Relaxed structures from a DFT study of these cases:
- pseudomorphic Ag on Hf(0001)
- Ag (Fm-3m)

They can include metastable forms and reference structures, such as a clean host or a free molecule. Learned potentials proposed many of the starting structures, and made any amorphous part.

A clean slab (Hf8, net moment 1.7 μB), relaxed in r2SCAN+rVV10 with the first 2 atoms held:
8
Lattice="3.1861 0 0 1.5931 2.7592 0 0 0 39.6" pbc="T T F"
Hf 0 0 2
Hf 3.186 1.839 4.513
Hf 0 0 7.077
Hf 3.186 1.839 9.569
Hf 0 0 12.101
Hf 3.186 1.839 14.582
Hf 0 0 17.176
Hf 3.186 1.839 19.556

Whole layers (AgHf8, net moment 0.9 μB), relaxed in r2SCAN+rVV10 with the first 2 atoms held:
9
Lattice="3.1861 0 0 1.5931 2.7592 0 0 0 39.6" pbc="T T F"
Hf 0 0 2
Hf 3.186 1.839 4.513
Hf 0 0 7.076
Hf 3.186 1.839 9.573
Hf 4.778 2.759 12.093
Hf 3.185 1.839 14.592
Hf 4.778 2.758 17.143
Hf 3.184 1.839 19.579
Ag 4.777 2.758 21.834

Whole layers (AgHf8, net moment 0.9 μB), relaxed in r2SCAN+rVV10 with the first 2 atoms held:
9
Lattice="3.1861 0 0 1.5931 2.7592 0 0 0 39.6" pbc="T T F"
Hf 0 0 2
Hf 3.186 1.839 4.513
Hf 0 0 7.076
Hf 3.186 1.839 9.57
Hf 0 0 12.094
Hf 3.186 1.839 14.59
Hf 0 0 17.149
Hf 3.186 1.839 19.58
Ag 1.593 0.92 21.835

A clean slab (Hf8), relaxed in PBEsol with the first 2 atoms held:
8
Lattice="3.1596 0 0 1.5798 2.7363 0 0 0 39.2705" pbc="T T F"
Hf 0 0 1.983
Hf 3.16 1.824 4.475
Hf 0 0 7.013
Hf 3.16 1.824 9.502
Hf 0 0 12.005
Hf 3.16 1.824 14.483
Hf 0 0 17.052
Hf 3.16 1.824 19.396

Whole layers (AgHf8), relaxed in PBEsol with the first 2 atoms held:
9
Lattice="3.1596 0 0 1.5798 2.7363 0 0 0 39.2705" pbc="T T F"
Hf 0 0 1.983
Hf 3.16 1.824 4.475
Hf 0 0 7.014
Hf 3.16 1.824 9.503
Hf 0 0 12.003
Hf 3.16 1.824 14.495
Hf 0 0 17.019
Hf 3.16 1.824 19.459
Ag 0 0 21.702

A clean slab (Hf8), relaxed in rev-vdW-DF2 with the first 2 atoms held:
8
Lattice="3.1784 0 0 1.5892 2.7526 0 0 0 39.5042" pbc="T T F"
Hf 0 0 1.995
Hf 3.178 1.835 4.502
Hf 0 0 7.056
Hf 3.178 1.835 9.56
Hf 0 0 12.078
Hf 3.178 1.835 14.571
Hf 0 0 17.157
Hf 3.178 1.835 19.515

Whole layers (AgHf8), relaxed in rev-vdW-DF2 with the first 2 atoms held:
9
Lattice="3.1784 0 0 1.5892 2.7526 0 0 0 39.5042" pbc="T T F"
Hf 0 0 1.995
Hf 3.178 1.835 4.502
Hf 0 0 7.057
Hf 3.178 1.835 9.561
Hf 0 0 12.077
Hf 3.178 1.835 14.584
Hf 3.178 0 17.127
Hf 3.178 1.835 19.578
Ag 3.178 0 21.854

A clean slab (Hf8, net moment 0.5 μB), relaxed in RPBE with the first 2 atoms held:
8
Lattice="3.2338 0 0 1.6169 2.8005 0 0 0 40.1928" pbc="T T F"
Hf 0 0 2.03
Hf 3.234 1.867 4.58
Hf 0 0 7.183
Hf 3.234 1.867 9.719
Hf 0 0 12.295
Hf 3.234 1.867 14.82
Hf 0 0 17.459
Hf 3.234 1.867 19.848

Whole layers (AgHf8, net moment 0.5 μB), relaxed in RPBE with the first 2 atoms held:
9
Lattice="3.2338 0 0 1.6169 2.8005 0 0 0 40.1928" pbc="T T F"
Hf 0 0 2.03
Hf 3.234 1.867 4.58
Hf 0 0 7.183
Hf 3.234 1.867 9.722
Hf 3.233 0 12.289
Hf 3.233 1.867 14.831
Hf 4.849 2.8 17.43
Hf 3.232 1.866 19.905
Ag 4.848 2.8 22.231

Whole layers (Ag2Hf8, net moment 0.9 μB), relaxed in r2SCAN+rVV10 with the first 2 atoms held:
10
Lattice="3.1861 0 0 1.5931 2.7592 0 0 0 39.6" pbc="T T F"
Hf 0 0 2
Hf 3.186 1.839 4.513
Hf 3.185 0 7.076
Hf 3.184 1.84 9.569
Hf 3.185 0.001 12.097
Hf 3.187 1.841 14.586
Hf 0.002 0.003 17.165
Hf 3.188 1.843 19.594
Ag 0.002 0.004 21.928
Ag 1.595 0.923 24.086

Whole layers (Ag2Hf8, net moment 0.9 μB), relaxed in r2SCAN+rVV10 with the first 2 atoms held:
10
Lattice="3.1861 0 0 1.5931 2.7592 0 0 0 39.6" pbc="T T F"
Hf 0 0 2
Hf 3.186 1.839 4.513
Hf 4.778 2.759 7.076
Hf 3.185 1.838 9.569
Hf 4.777 2.757 12.097
Hf 3.183 1.837 14.586
Hf 4.775 2.756 17.165
Hf 3.182 1.836 19.593
Ag 4.774 2.756 21.927
Ag 3.181 1.836 24.091

Whole layers (Ag2Hf8), relaxed in PBEsol with the first 2 atoms held:
10
Lattice="3.1596 0 0 1.5798 2.7363 0 0 0 39.2705" pbc="T T F"
Hf 0 0 1.983
Hf 3.16 1.824 4.475
Hf 1.58 2.736 7.014
Hf 3.159 1.823 9.504
Hf 1.58 2.735 12.008
Hf 3.159 1.823 14.494
Hf 1.579 2.734 17.041
Hf 3.159 1.822 19.469
Ag 1.58 2.734 21.789
Ag 1.58 0.91 23.934

Whole layers (Ag2Hf8), relaxed in rev-vdW-DF2 with the first 2 atoms held:
10
Lattice="3.1784 0 0 1.5892 2.7526 0 0 0 39.5042" pbc="T T F"
Hf 0 0 1.995
Hf 3.178 1.835 4.502
Hf 1.589 2.752 7.055
Hf 3.178 1.834 9.559
Hf 1.589 2.751 12.077
Hf 3.178 1.833 14.578
Hf 1.588 2.75 17.142
Hf 3.177 1.833 19.582
Ag 1.588 2.75 21.924
Ag 1.588 0.915 24.126

Whole layers (Ag2Hf8, net moment 0.5 μB), relaxed in RPBE with the first 2 atoms held:
10
Lattice="3.2338 0 0 1.6169 2.8005 0 0 0 40.1928" pbc="T T F"
Hf 0 0 2.03
Hf 3.234 1.867 4.58
Hf 0 0 7.182
Hf 3.234 1.867 9.719
Hf 0.001 0 12.29
Hf 3.234 1.867 14.821
Hf 1.616 2.8 17.444
Hf 3.232 1.865 19.908
Ag 4.849 2.799 22.304
Ag 1.615 0.932 24.588

Whole layers (Ag3Hf8, net moment 0.9 μB), relaxed in r2SCAN+rVV10 with the first 2 atoms held:
11
Lattice="3.1861 0 0 1.5931 2.7592 0 0 0 39.6" pbc="T T F"
Hf 0 0 2
Hf 3.186 1.839 4.513
Hf 0.003 0.004 7.076
Hf 3.192 1.846 9.568
Hf 0.008 0.009 12.099
Hf 3.196 1.852 14.585
Hf 0.013 0.016 17.162
Hf 3.201 1.857 19.6
Ag 0.019 0.023 21.929
Ag 1.614 0.945 24.109
Ag 3.208 1.866 26.226

Whole layers (Ag3Hf8, net moment 0.9 μB), relaxed in r2SCAN+rVV10 with the first 2 atoms held:
11
Lattice="3.1861 0 0 1.5931 2.7592 0 0 0 39.6" pbc="T T F"
Hf 0 0 2
Hf 3.186 1.839 4.513
Hf 4.777 2.756 7.079
Hf 3.182 1.834 9.572
Hf 4.773 2.751 12.105
Hf 3.177 1.829 14.593
Hf 4.767 2.745 17.173
Hf 3.172 1.824 19.612
Ag 4.761 2.739 21.943
Ag 1.573 0.898 24.131
Ag 4.758 2.736 26.257

Whole layers (Ag3Hf8), relaxed in PBEsol with the first 2 atoms held:
11
Lattice="3.1596 0 0 1.5798 2.7363 0 0 0 39.2705" pbc="T T F"
Hf 0 0 1.983
Hf 3.16 1.824 4.475
Hf 0.003 0.003 7.013
Hf 3.164 1.83 9.5
Hf 0.007 0.009 12.005
Hf 3.169 1.836 14.485
Hf 0.013 0.015 17.036
Hf 3.174 1.842 19.47
Ag 0.016 0.02 21.789
Ag 1.597 0.933 23.962
Ag 3.178 1.846 26.07

Whole layers (Ag3Hf8), relaxed in rev-vdW-DF2 with the first 2 atoms held:
11
Lattice="3.1784 0 0 1.5892 2.7526 0 0 0 39.5042" pbc="T T F"
Hf 0 0 1.995
Hf 3.178 1.835 4.502
Hf 0 0 7.055
Hf 3.178 1.835 9.558
Hf 1.589 2.752 12.08
Hf 3.178 1.834 14.576
Hf 1.588 2.751 17.145
Hf 3.177 1.833 19.591
Ag 4.766 2.751 21.937
Ag 1.588 0.916 24.159
Ag 3.177 1.833 26.326

Whole layers (Ag3Hf8, net moment 0.5 μB), relaxed in RPBE with the first 2 atoms held:
11
Lattice="3.2338 0 0 1.6169 2.8005 0 0 0 40.1928" pbc="T T F"
Hf 0 0 2.03
Hf 3.234 1.867 4.58
Hf 0 0 7.184
Hf 3.233 1.867 9.72
Hf 4.85 2.799 12.294
Hf 3.232 1.865 14.824
Hf 4.848 2.797 17.45
Hf 3.23 1.862 19.922
Ag 4.847 2.797 22.321
Ag 1.614 0.93 24.638
Ag 3.231 1.864 26.884

Whole layers (AgHf8, net moment 1.7 μB), relaxed in r2SCAN+rVV10 with the first 2 atoms held:
9
Lattice="3.1861 0 0 1.5931 2.7592 0 0 0 39.6" pbc="T T F"
Hf 0 0 2
Hf 3.186 1.839 4.513
Hf 0.001 0 7.071
Hf 3.187 1.84 9.578
Hf 0.001 0.001 12.075
Hf 3.188 1.841 14.645
Hf 0.002 0.001 17.069
Ag 3.189 1.841 19.46
Hf 0.003 0.002 21.788

Whole layers (AgHf8, net moment 1.5 μB), relaxed in r2SCAN+rVV10 with the first 2 atoms held:
9
Lattice="3.1861 0 0 1.5931 2.7592 0 0 0 39.6" pbc="T T F"
Hf 0 0 2
Hf 3.186 1.839 4.513
Hf 0 0 7.071
Hf 3.186 1.839 9.577
Hf 0 0 12.074
Hf 3.186 1.839 14.645
Hf 0 0 17.075
Ag 3.186 1.839 19.452
Hf 1.593 0.92 21.755

Whole layers (AgHf8, net moment 0.4 μB), relaxed in PBEsol with the first 2 atoms held:
9
Lattice="3.1596 0 0 1.5798 2.7363 0 0 0 39.2705" pbc="T T F"
Hf 0 0 1.983
Hf 3.16 1.824 4.475
Hf 0 0 7.013
Hf 3.16 1.824 9.506
Hf 0 0 11.99
Hf 3.16 1.824 14.539
Hf 0 0 16.961
Ag 3.16 1.824 19.327
Hf 1.58 0.912 21.623

Whole layers (AgHf8, net moment 0.3 μB), relaxed in rev-vdW-DF2 with the first 2 atoms held:
9
Lattice="3.1784 0 0 1.5892 2.7526 0 0 0 39.5042" pbc="T T F"
Hf 0 0 1.995
Hf 3.178 1.835 4.502
Hf 0 0 7.055
Hf 3.178 1.835 9.564
Hf 0 0 12.063
Hf 3.178 1.835 14.629
Hf 0 0 17.063
Ag 3.178 1.835 19.454
Hf 1.589 0.917 21.779

Whole layers (AgHf8, net moment 1.2 μB), relaxed in RPBE with the first 2 atoms held:
9
Lattice="3.2338 0 0 1.6169 2.8005 0 0 0 40.1928" pbc="T T F"
Hf 0 0 2.03
Hf 3.234 1.867 4.58
Hf 0 0 7.174
Hf 3.234 1.867 9.726
Hf 0 0 12.264
Hf 3.234 1.867 14.882
Hf 0 0 17.347
Ag 3.234 1.867 19.797
Hf 1.617 0.934 22.16
